Relaxed structures from a DFT study of a Si vacancy near the interface of SiO2 on Si(001) under 1.5% biaxial tension

They can include metastable forms and reference structures, such as a clean host or a free molecule. Learned potentials proposed many of the starting structures, and made any amorphous part.

A periodic cell (H12O138Si265), relaxed in HSE06:
415
Lattice="11.0519 11.0519 0 -11.0519 11.0519 0 0.5807 0.1501 29.684" pbc="T T T"
O -8.194 8.312 0.204
O 2.869 8.308 0.204
O -2.603 2.732 0.306
O -2.6 13.799 0.307
Si 1.712 7.205 0.649
Si 1.7 18.26 0.646
Si -7.072 9.443 0.671
Si 3.993 9.439 0.668
Si -9.732 12.325 0.744
Si 1.328 12.326 0.746
Si -6.568 15.241 0.673
Si 4.475 15.233 0.679
Si -3.452 7.497 0.826
Si -1.734 9.262 0.777
Si 7.361 12.64 0.802
Si -3.687 12.656 0.807
Si -3.449 18.55 0.81
Si -1.741 20.303 0.76
Si -1.484 3.804 0.89
Si -1.48 14.871 0.889
Si 2.9 5.509 1.889
Si 2.886 16.563 1.884
Si -2.604 5.575 2.011
Si -5.376 8.334 1.956
Si 0.108 8.322 1.99
Si 5.685 8.328 1.958
Si -8.195 11.059 2.013
Si 2.873 11.057 2.007
Si -2.595 16.652 2.006
Si 0.099 19.379 1.991
Si -2.608 11.035 2.115
Si 8.432 11.003 2.105
Si 5.761 13.85 2.075
Si -5.281 13.872 2.08
Si 0.057 2.63 2.191
Si 0.068 13.7 2.184
Si 1.523 4.136 3.304
Si -6.744 6.87 3.274
Si 4.318 6.877 3.288
Si 4.301 12.441 3.335
Si -6.755 12.453 3.317
Si 1.518 15.2 3.321
Si -3.966 4.18 3.432
Si -1.182 6.876 3.369
Si -9.583 9.693 3.376
Si -4.085 9.72 3.389
Si 1.478 9.701 3.364
Si 6.963 9.704 3.41
Si -3.967 15.294 3.419
Si -1.182 17.945 3.389
Si 9.786 12.317 3.524
Si -1.267 12.385 3.545
Si -8.137 8.278 4.634
Si 2.898 8.267 4.635
Si -5.398 5.537 4.709
Si 0.161 5.486 4.702
Si -2.638 8.287 4.655
Si -5.402 11.11 4.727
Si -8.144 13.826 4.665
Si 2.906 13.825 4.67
Si -5.386 16.618 4.745
Si 0.183 16.579 4.734
Si -2.638 19.34 4.696
Si 0.141 11.02 4.796
Si 5.624 11.069 4.76
Si 8.412 13.752 4.792
Si -2.61 13.91 4.799
Si 0.132 22.045 4.829
Si -4 6.915 6.03
Si 1.521 6.896 6.009
Si -6.766 9.671 6.001
Si 4.229 9.666 6.038
Si -9.514 12.438 6.043
Si 1.511 12.465 6.046
Si -6.781 15.211 6.033
Si 4.295 15.184 6.034
Si 1.576 17.954 6.042
Si -1.222 4.101 6.053
Si -1.279 9.643 6.061
Si -4.015 12.493 6.065
Si -4.006 18.006 6.101
Si -1.271 20.659 6.128
Si 7.032 12.344 6.168
Si -1.222 15.316 6.167
Si -8.094 11.08 7.347
Si 0.122 2.705 7.405
Si -2.621 5.5 7.355
Si 2.85 5.503 7.368
Si -5.38 8.308 7.364
Si 0.119 8.257 7.36
Si 5.595 8.286 7.415
Si -2.635 11.076 7.384
Si 2.856 11.053 7.373
Si 0.143 13.842 7.414
Si 5.656 13.801 7.4
Si -5.365 13.888 7.389
Si 2.943 16.577 7.39
Si 0.203 19.337 7.407
Si 8.374 10.859 7.581
Si -2.572 16.796 7.573
Si 1.496 4.105 8.719
Si -1.245 6.872 8.697
Si 4.194 6.896 8.707
Si -9.449 9.69 8.669
Si -4.021 9.698 8.717
Si 1.465 9.668 8.701
Si 4.244 12.428 8.692
Si -6.74 12.477 8.685
Si -1.26 12.458 8.74
Si 1.548 15.209 8.723
Si 7.065 15.174 8.716
Si -3.986 15.282 8.736
Si 4.324 17.964 8.73
Si 9.797 12.354 8.761
Si 6.919 9.418 9.013
Si -1.128 18.259 9.029
Si 0.119 5.486 10.047
Si 5.633 5.581 10.033
Si -2.635 8.269 10.005
Si -5.401 11.107 10.044
Si -8.129 13.81 10.042
Si 0.187 22.021 10.033
Si 2.834 8.307 10.063
Si 0.113 11.049 10.062
Si 5.566 11.053 10.067
Si 2.916 13.814 10.066
Si 8.413 13.774 10.079
Si -2.636 13.866 10.078
Si 0.201 16.601 10.075
Si 5.708 16.565 10.058
Si 2.932 19.354 10.061
Si -1.185 20.328 11.008
Si 6.964 7.209 11.109
Si -1.244 4.115 11.406
Si 4.294 4.166 11.389
Si -3.973 6.902 11.395
Si 1.485 6.87 11.384
Si -1.289 9.64 11.356
Si -6.769 9.732 11.387
Si 4.146 9.761 11.416
Si -9.485 12.387 11.364
Si 1.506 12.447 11.381
Si 6.995 12.382 11.391
Si -4.06 12.497 11.407
Si 4.353 15.158 11.393
Si -1.241 15.272 11.389
Si 1.631 17.889 11.415
Si 8.393 10.764 12.412
Si 5.579 8.364 12.619
Si -2.711 11.02 12.645
Si -2.649 16.778 12.584
Si 0.142 19.225 12.638
Si 0.172 2.691 12.662
Si 2.916 5.517 12.721
Si 0.054 8.214 12.691
Si -5.375 8.333 12.657
Si 0.147 13.84 12.685
Si -2.609 5.513 12.767
Si -8.131 11.084 12.796
Si 2.822 11.113 12.826
Si 5.669 13.806 12.822
Si -5.407 13.9 12.814
Si 3.029 16.54 12.753
Si 9.757 12.218 13.72
Si -1.306 12.407 13.87
Si 1.482 20.621 13.942
Si 1.555 4.086 14.024
Si 4.302 6.98 14.001
Si 1.42 9.584 13.986
Si 6.995 9.634 13.983
Si 1.595 15.163 14.034
Si 4.377 18.026 14.038
Si -4.062 9.675 14.061
Si -3.981 15.381 14.062
Si -1.244 17.959 14.094
Si -1.262 6.884 14.159
Si -6.778 12.506 14.204
Si 4.251 12.476 14.216
Si 7.076 15.227 14.15
Si -0.038 10.934 15.203
Si 11.037 10.872 15.162
Si 8.534 13.646 15.178
Si 2.841 8.281 15.331
Si -2.553 13.826 15.259
Si 2.876 19.324 15.329
Si 0.201 5.437 15.378
Si 5.811 5.857 15.438
Si -2.695 8.318 15.447
Si 8.358 8.304 15.399
Si 5.694 11.038 15.425
Si 0.214 16.518 15.351
Si -5.2 5.808 15.477
Si -5.382 11.073 15.466
Si 3.059 3.026 15.558
Si 3.07 14.074 15.579
O 1.006 0.878 15.885
O 1.028 11.942 15.932
Si -0.818 3.627 16.469
Si -0.796 14.759 16.529
Si 4.243 4.712 16.649
Si 4.115 9.738 16.644
Si 9.499 9.888 16.648
Si 7.397 12.204 16.64
Si 1.787 6.635 16.676
Si -6.955 9.755 16.667
Si -1.561 9.924 16.678
Si -3.676 12.261 16.657
Si 4.252 15.754 16.675
Si 1.798 17.697 16.669
Si 0.802 2.025 17.007
O 2.318 2.619 17.011
Si -4.048 7.227 17.045
Si 7.006 7.234 17.019
Si 0.803 13.108 17.032
O 2.32 13.699 17.039
O 3.025 5.688 17.204
O -2.591 11.124 17.167
O 8.467 11.067 17.178
O 3.026 16.735 17.201
H -7.87 10.677 17.397
H 3.229 10.704 17.354
H -1.371 3.984 17.791
O 1.005 7.302 17.944
O -4.198 13.143 17.93
O 6.879 13.155 17.866
O -5.977 15.133 17.902
O 5.071 15.123 17.94
H -1.223 15.164 17.883
O -0.959 9.126 17.984
O 1.018 18.335 17.952
O -0.946 20.148 17.951
Si -5.57 8.659 18.163
Si 5.49 8.658 18.157
O 0.313 1.274 18.352
O 0.293 12.36 18.37
Si -4.662 14.532 18.618
Si 6.408 14.514 18.61
O -3.428 15.598 18.647
O -3.426 4.547 18.663
O -1.397 6.561 18.718
Si -0.333 7.8 18.696
O -1.401 17.61 18.717
Si -0.326 18.839 18.69
Si -2.967 6.106 18.907
Si -2.972 17.157 18.892
O -4.955 9.946 19.001
O 6.086 9.95 18.998
O -6.161 7.645 19.32
O 4.908 7.635 19.311
Si 0.068 1.243 19.943
Si 0.069 12.307 19.962
O 5.976 14.129 20.103
O -5.124 14.199 20.113
O 0.114 8.272 20.178
O 0.111 19.324 20.169
O 9.53 12.238 20.309
O -1.518 12.255 20.337
O 0.752 2.581 20.51
O -3.21 6.362 20.508
Si -5.251 10.534 20.488
Si 5.797 10.521 20.493
O -10.342 10.908 20.51
O 0.709 10.912 20.509
O -6.218 11.826 20.535
O 0.77 13.634 20.532
O -3.223 17.409 20.493
O 4.819 11.803 20.56
O -7.698 13.959 20.787
O 3.381 13.974 20.756
Si -6.353 7.792 20.927
Si 4.704 7.773 20.918
Si -6.212 13.385 20.98
Si 4.853 13.37 20.974
O 1.751 4.981 21.134
Si 0.045 9.571 21.142
O -3.837 11.01 21.086
O 7.213 11 21.082
O 1.769 16.033 21.142
Si 0.045 20.618 21.139
O 3.18 7.33 21.241
Si 1.897 3.356 21.34
O -5.993 9.335 21.309
O 5.067 9.313 21.31
Si 1.93 14.409 21.341
O 3.179 18.396 21.259
O -1.522 9.875 21.426
O 9.531 9.873 21.429
Si -2.294 11.295 21.401
Si 8.758 11.292 21.389
O -5.377 6.829 21.776
O 5.668 6.805 21.774
Si 2.439 6.134 22.046
Si -3.907 6.191 21.966
Si -3.907 17.232 21.957
Si 2.448 17.189 22.056
O -3.995 4.634 22.433
O -3.984 15.677 22.432
O 0.794 9.249 22.528
O -5.698 13.587 22.501
O 5.35 13.593 22.498
O 0.796 20.292 22.524
O -2.201 12.002 22.838
O 8.853 12.014 22.819
O 1.647 2.901 22.864
O 3.57 5.332 22.878
O 1.713 13.939 22.865
O 3.585 16.395 22.885
O 1.394 6.771 23.097
O -3.15 7.017 23.14
O 1.394 17.815 23.104
O -3.145 18.065 23.123
Si -4.745 14.575 23.36
Si 6.305 14.577 23.359
H 2.071 3.366 23.59
H 2.122 14.415 23.592
Si 0.71 8.117 23.676
Si 0.711 19.164 23.676
O -0.818 7.789 24.017
O -0.818 18.839 24.016
O -3.734 13.631 24.201
O 7.32 13.631 24.192
Si -2.832 12.286 24.285
Si 8.224 12.287 24.269
Si 4.019 5.179 24.408
O -5.659 15.394 24.416
O 5.394 15.387 24.426
Si 4.025 16.232 24.416
Si -2.276 7.319 24.471
Si -2.279 18.367 24.459
O -3.707 10.976 24.731
O 7.352 10.972 24.71
O 1.434 8.641 25.009
O 1.437 19.69 25.006
O 2.802 4.327 25.076
O 4.217 6.636 25.059
O 2.802 15.383 25.076
O 4.228 17.686 25.072
O -2.146 5.934 25.318
O -1.576 12.571 25.268
O 9.478 12.573 25.254
O -2.15 16.98 25.306
O -2.904 8.523 25.382
O 8.141 8.517 25.369
O -5.427 8.9 25.5
O 5.62 8.902 25.48
H -8.142 10.635 25.509
H 2.902 10.642 25.515
Si -4.005 9.686 25.685
Si 7.044 9.685 25.666
O 0.823 2.745 25.901
O 0.823 13.799 25.904
Si -8.814 9.488 26.129
Si 2.234 9.491 26.132
Si -6.35 7.73 26.166
Si 4.699 7.732 26.151
Si -0.677 2.277 26.362
Si 2.101 3.63 26.357
Si -0.676 13.33 26.37
Si 2.1 14.685 26.357
O -1.466 3.665 26.726
O -7.675 8.476 26.746
O 3.379 8.479 26.741
O -1.464 14.719 26.728
Si -1.889 5.242 26.76
Si -1.89 16.295 26.751
O -7.821 13.756 27.045
O 3.231 13.758 27.042
O 1.193 10.061 27.249
O -4.023 10.33 27.184
O 7.025 10.332 27.163
O -5.59 15.224 27.156
O 5.464 15.223 27.163
O 1.193 21.115 27.239
O -5.506 6.869 27.27
O 5.548 6.87 27.251
O 1.664 15.871 27.35
O 1.663 4.814 27.351
O -0.446 1.16 27.531
O -0.677 6.072 27.479
O -0.439 12.215 27.541
O -5.601 12.513 27.508
O 5.448 12.51 27.509
O -0.678 17.131 27.463
O -3.281 5.385 27.572
O -3.282 16.438 27.563
Si -6.371 13.918 27.741
Si 4.679 13.917 27.741
Si -4.871 16.532 27.818
Si 6.182 16.529 27.831
Si 11.28 10.903 28.242
Si -4.801 11.292 28.236
Si 6.253 11.286 28.225
Si 0.622 5.572 28.32
Si 0.23 10.903 28.252
Si 0.619 16.634 28.31
O -0.883 9.894 28.888
O 10.17 9.892 28.876
O 1.453 6.764 29.036
O 5.213 10.344 29.041
O 1.444 17.829 29.026
H -3.148 7.393 29.076
O -5.848 10.357 29.05
H -3.155 18.438 29.065
O -3.724 12.006 29.205
O 7.335 11.994 29.192
O -6.556 14.249 29.316
O 4.488 14.246 29.317
O 0.058 4.496 29.374
O 0.052 15.562 29.366
O 5.914 16.446 29.434
O -5.139 16.456 29.421
H 2.489 2.364 29.472
O -9.997 11.39 29.538
H 2.486 13.407 29.459
O 1.054 11.386 29.552

A periodic cell (H12O138Si265, charge -1, net moment 1 μB), relaxed in HSE06:
415
Lattice="11.0519 11.0519 0 -11.0519 11.0519 0 0.5807 0.1501 29.684" pbc="T T T"
O -8.193 8.325 0.2
O 2.867 8.324 0.198
O -2.602 2.748 0.304
O -2.602 13.814 0.302
Si 1.711 7.221 0.649
Si 1.7 18.274 0.646
Si -7.069 9.456 0.67
Si 3.991 9.455 0.669
Si -9.726 12.339 0.737
Si 1.326 12.349 0.747
Si 4.473 15.245 0.679
Si -6.567 15.256 0.676
Si -3.45 7.524 0.817
Si -1.734 9.283 0.778
Si -3.689 12.672 0.809
Si 7.362 12.655 0.801
Si -3.451 18.565 0.813
Si -1.74 20.315 0.762
Si -1.483 3.821 0.887
Si -1.485 14.886 0.892
Si 2.903 5.527 1.89
Si 2.882 16.575 1.885
Si -2.6 5.606 1.995
Si -5.376 8.349 1.957
Si 0.108 8.342 1.988
Si 5.683 8.345 1.96
Si -8.188 11.075 2.008
Si 2.868 11.076 2.003
Si -2.596 16.668 2.01
Si 0.1 19.392 1.992
Si 8.433 11.019 2.102
Si -2.61 11.053 2.12
Si -5.279 13.889 2.085
Si 5.762 13.868 2.073
Si 0.064 2.648 2.182
Si 0.06 13.714 2.189
Si 1.529 4.151 3.305
Si -6.75 6.888 3.275
Si 4.318 6.895 3.292
Si -6.752 12.468 3.32
Si 4.296 12.46 3.33
Si 1.51 15.215 3.326
Si -3.966 4.225 3.406
Si -1.177 6.894 3.369
Si -9.579 9.713 3.37
Si -4.085 9.734 3.392
Si 1.476 9.718 3.364
Si 6.963 9.723 3.41
Si -3.968 15.312 3.427
Si -1.184 17.961 3.393
Si 9.789 12.341 3.515
Si -1.274 12.402 3.554
Si -8.147 8.292 4.638
Si 2.902 8.293 4.637
Si -2.636 2.762 4.749
Si 0.176 5.51 4.706
Si -5.403 5.558 4.707
Si -2.636 8.3 4.659
Si -5.403 11.121 4.732
Si -8.137 13.844 4.67
Si 2.901 13.841 4.67
Si 0.173 16.592 4.742
Si -2.637 19.36 4.698
Si 0.139 11.035 4.798
Si 5.622 11.096 4.752
Si -2.615 13.927 4.81
Si -5.381 16.642 4.754
Si 0.138 22.065 4.818
Si -1.214 4.126 6.046
Si -4.001 6.928 6.032
Si 1.545 6.911 6.02
Si -6.771 9.681 6.005
Si 4.242 9.678 6.042
Si -9.51 12.454 6.042
Si -6.77 15.227 6.04
Si 4.281 15.21 6.034
Si 7.045 6.985 6.114
Si -1.273 9.651 6.066
Si 7.033 12.429 6.1
Si -4.015 12.501 6.073
Si 1.509 12.477 6.05
Si 1.552 17.98 6.051
Si -1.274 20.7 6.116
Si -1.235 15.336 6.184
Si 0.14 2.738 7.402
Si -2.618 5.514 7.354
Si 2.897 5.538 7.393
Si -5.386 8.315 7.368
Si 0.13 8.266 7.365
Si 5.644 8.359 7.436
Si -8.103 11.085 7.353
Si -2.633 11.08 7.389
Si 2.863 11.068 7.371
Si 5.647 13.829 7.387
Si -5.364 13.893 7.4
Si 0.135 13.852 7.417
Si 2.92 16.595 7.393
Si 0.165 19.351 7.422
Si 8.359 10.982 7.48
Si -2.588 16.818 7.595
Si 1.523 4.127 8.719
Si -1.237 6.878 8.699
Si 4.27 6.923 8.735
Si -9.467 9.696 8.671
Si -4.022 9.699 8.721
Si 1.485 9.67 8.705
Si 9.803 12.385 8.733
Si -6.744 12.478 8.69
Si -1.255 12.456 8.748
Si 4.237 12.458 8.691
Si 1.523 15.227 8.735
Si 7.063 15.186 8.712
Si 4.313 17.971 8.732
Si -3.987 15.281 8.756
Si 7.033 9.575 8.918
Si -1.176 18.291 9.071
Si 0.13 5.49 10.048
Si -2.632 8.269 10.009
Si -5.406 11.103 10.05
Si 5.585 11.076 10.012
Si 0.141 22.006 10.025
Si 5.66 5.562 10.095
Si 2.862 8.306 10.065
Si 0.125 11.042 10.064
Si -8.142 13.794 10.053
Si 2.9 13.829 10.061
Si 8.416 13.782 10.07
Si -2.634 13.856 10.089
Si 0.164 16.609 10.086
Si 5.702 16.57 10.056
Si 2.914 19.354 10.062
Si -1.265 20.285 10.95
Si 7.085 7.036 11.246
Si -1.24 4.115 11.399
Si 4.291 4.137 11.396
Si -3.975 6.901 11.395
Si 1.505 6.867 11.384
Si -1.28 9.634 11.361
Si -6.78 9.725 11.387
Si 4.223 9.731 11.392
Si -9.514 12.365 11.352
Si 1.532 12.424 11.385
Si 6.991 12.385 11.375
Si -4.06 12.484 11.416
Si -1.234 15.238 11.421
Si 4.346 15.159 11.391
Si 1.611 17.886 11.418
Si 8.374 10.742 12.39
Si 5.628 8.292 12.608
Si 0.089 19.209 12.613
Si 0.163 2.68 12.66
Si 2.922 5.502 12.727
Si 0.068 8.204 12.691
Si -5.382 8.327 12.658
Si -2.707 11.007 12.652
Si 0.164 13.805 12.692
Si -2.661 16.647 12.698
Si -2.606 5.507 12.762
Si -8.157 11.064 12.793
Si 2.869 11.074 12.806
Si 5.67 13.802 12.811
Si -5.414 13.87 12.833
Si 3.018 16.535 12.751
Si 9.742 12.198 13.702
Si -1.298 12.383 13.887
Si 1.448 20.593 13.924
Si 1.554 4.072 14.022
Si 4.309 6.969 14.007
Si 1.441 9.567 13.985
Si 6.995 9.608 13.978
Si 1.597 15.146 14.039
Si 4.369 18.017 14.036
Si -4.063 9.662 14.065
Si 7.076 15.218 14.143
Si -3.981 15.29 14.143
Si -1.245 17.919 14.112
Si -1.254 6.871 14.155
Si -6.792 12.475 14.207
Si 4.264 12.46 14.207
Si -0.026 10.908 15.207
Si 11.023 10.858 15.151
Si 8.528 13.627 15.168
Si 2.842 8.255 15.345
Si -2.546 13.764 15.315
Si 2.854 19.307 15.32
Si 0.202 5.422 15.381
Si -2.691 8.299 15.444
Si 8.36 8.282 15.401
Si 5.698 11.018 15.421
Si 0.219 16.495 15.368
Si -5.2 5.798 15.47
Si 5.806 5.828 15.45
Si -5.385 11.053 15.477
Si 3.056 3.007 15.555
Si 3.081 14.057 15.571
O 0.995 0.856 15.883
O 1.036 11.915 15.945
Si -0.826 3.609 16.46
Si 4.116 9.724 16.645
Si 9.497 9.869 16.644
Si 7.398 12.186 16.639
Si -0.785 14.731 16.552
Si 4.241 4.686 16.658
Si 1.789 6.611 16.691
Si -6.969 9.732 16.658
Si -1.552 9.891 16.683
Si -3.668 12.213 16.694
Si 4.257 15.74 16.669
Si 1.801 17.674 16.676
Si 0.794 2.009 16.998
O 2.31 2.599 17.009
Si -4.048 7.213 17.043
Si 7.002 7.215 17.019
Si 0.822 13.088 17.036
O 2.34 13.676 17.036
O 3.02 5.656 17.222
O 8.469 11.05 17.182
O -2.595 11.065 17.206
O 3.037 16.722 17.208
H -7.873 10.654 17.402
H 3.237 10.687 17.367
H -1.379 3.961 17.784
O 6.89 13.135 17.876
O -5.979 15.092 17.908
H -1.193 15.133 17.914
O 5.078 15.104 17.931
O -0.936 20.134 17.949
O 1.015 7.263 17.975
O -0.942 9.093 17.986
O -4.194 13.103 17.964
O 1.024 18.315 17.964
Si -5.581 8.642 18.154
Si 5.492 8.644 18.155
O 0.31 1.267 18.352
O 0.328 12.345 18.384
Si -4.659 14.506 18.625
Si 6.411 14.497 18.607
O -3.428 15.577 18.648
O -3.426 4.532 18.673
O -1.396 6.536 18.73
Si -0.327 7.771 18.709
O -1.402 17.594 18.719
Si -0.325 18.822 18.688
Si -2.97 6.093 18.907
Si -2.974 17.14 18.886
O -4.977 9.935 18.996
O 6.092 9.933 19.006
O -6.167 7.629 19.318
O 4.903 7.625 19.314
Si 0.066 1.231 19.939
Si 0.077 12.286 19.968
O 5.969 14.122 20.102
O -5.119 14.19 20.128
O 0.105 8.252 20.195
O 0.103 19.309 20.173
O -1.516 12.226 20.323
O 9.528 12.225 20.308
O 0.75 2.565 20.519
O -3.217 6.36 20.508
Si -5.257 10.517 20.485
Si 5.797 10.507 20.495
O -10.344 10.895 20.506
O 0.713 10.891 20.521
O -3.226 17.393 20.489
O -6.214 11.816 20.552
O 4.822 11.793 20.564
O 0.758 13.613 20.565
O -7.697 13.946 20.791
O 3.374 13.956 20.761
Si -6.361 7.778 20.922
Si 4.7 7.765 20.918
Si -6.21 13.377 20.989
Si 4.85 13.36 20.974
O 1.75 4.967 21.138
O -3.834 10.977 21.077
O 7.212 10.986 21.093
Si 0.044 20.606 21.137
O 3.176 7.321 21.244
Si 0.046 9.553 21.154
O 1.761 16.015 21.152
Si 1.897 3.342 21.343
O -6.001 9.321 21.308
O 5.061 9.305 21.314
O 3.169 18.384 21.256
O 9.533 9.865 21.438
Si -2.296 11.281 21.397
Si 8.757 11.282 21.391
Si 1.927 14.392 21.354
O -1.516 9.867 21.456
O -5.389 6.814 21.775
O 5.667 6.8 21.776
Si 2.438 6.122 22.046
Si -3.915 6.185 21.963
Si -3.908 17.227 21.953
Si 2.441 17.179 22.057
O -3.995 4.628 22.429
O -3.984 15.674 22.438
O 0.804 9.233 22.538
O -5.703 13.586 22.513
O 5.346 13.59 22.499
O 0.803 20.284 22.519
O -2.218 12.02 22.819
O 8.856 12.015 22.817
O 1.652 2.891 22.87
O 3.575 5.325 22.876
O 1.726 13.93 22.884
O 3.583 16.391 22.886
O 1.394 6.753 23.102
O -3.168 7.015 23.143
O 1.388 17.806 23.107
O -3.144 18.065 23.117
Si -4.747 14.576 23.366
Si 6.303 14.573 23.357
H 2.074 3.363 23.591
H 2.136 14.417 23.602
Si 0.707 8.097 23.68
Si 0.711 19.16 23.674
O -0.826 7.773 24.003
O -0.821 18.848 24.013
O -3.737 13.635 24.211
O 7.319 13.63 24.191
Si -2.829 12.292 24.276
Si 8.228 12.288 24.267
Si 4.019 5.183 24.407
O -5.659 15.398 24.423
O 5.396 15.389 24.423
Si 4.03 16.237 24.415
Si -2.285 7.316 24.468
Si -2.28 18.369 24.454
O -3.694 10.977 24.724
O 7.358 10.973 24.709
O 1.417 8.614 25.024
O 1.437 19.686 25.006
O 2.8 4.336 25.076
O 4.216 6.644 25.053
O 2.808 15.395 25.083
O 4.237 17.695 25.063
O -1.564 12.582 25.246
O -2.157 5.933 25.317
O 9.482 12.579 25.251
O -2.147 16.983 25.299
O -2.901 8.525 25.381
O 8.137 8.516 25.367
O -5.422 8.911 25.495
O 5.619 8.909 25.478
H -8.146 10.635 25.497
H 2.883 10.627 25.483
Si -3.999 9.693 25.684
Si 7.044 9.689 25.667
O 0.825 2.754 25.904
O 0.827 13.811 25.901
Si 4.699 7.738 26.148
Si -8.815 9.49 26.124
Si 2.225 9.484 26.126
Si -6.344 7.738 26.16
Si -0.676 2.283 26.362
Si 2.102 3.64 26.359
Si -0.673 13.339 26.359
Si 2.103 14.695 26.361
O -1.467 3.669 26.724
O -7.671 8.481 26.739
O 3.378 8.484 26.736
O -1.466 14.724 26.718
Si -1.888 16.301 26.747
Si -1.89 5.246 26.761
O -7.817 13.766 27.044
O 3.233 13.764 27.042
O 5.549 6.877 27.245
O 1.191 10.068 27.241
O -4.018 10.344 27.178
O 7.026 10.339 27.162
O -5.586 15.232 27.154
O 5.465 15.233 27.158
O 1.195 21.121 27.234
O -5.498 6.878 27.261
O 1.668 4.827 27.351
O 1.666 15.879 27.355
O -0.444 1.164 27.527
O -0.673 6.081 27.466
O -0.444 12.221 27.526
O -5.599 12.522 27.507
O 5.452 12.52 27.501
O -0.674 17.136 27.455
O -3.278 5.389 27.578
O -3.279 16.448 27.557
Si -6.368 13.928 27.743
Si 4.683 13.925 27.74
Si -4.868 16.54 27.818
Si 6.183 16.537 27.83
Si 0.233 10.917 28.245
Si 11.284 10.908 28.242
Si -4.797 11.301 28.236
Si 6.256 11.297 28.224
Si 0.624 5.585 28.317
Si 0.62 16.644 28.313
O -0.878 9.915 28.888
O 10.174 9.898 28.874
O 1.451 6.779 29.033
O -5.844 10.361 29.041
O 5.214 10.358 29.039
O 1.444 17.843 29.023
H -3.149 7.427 29.066
H -3.154 18.453 29.066
O -3.723 12.017 29.205
O 7.338 12.01 29.186
O -6.553 14.263 29.316
O 4.493 14.256 29.312
O 0.054 4.507 29.362
O 0.048 15.575 29.366
O -5.135 16.467 29.419
O 5.907 16.461 29.43
H 2.491 2.37 29.456
O -9.991 11.399 29.533
O 1.069 11.415 29.529
H 2.483 13.447 29.476
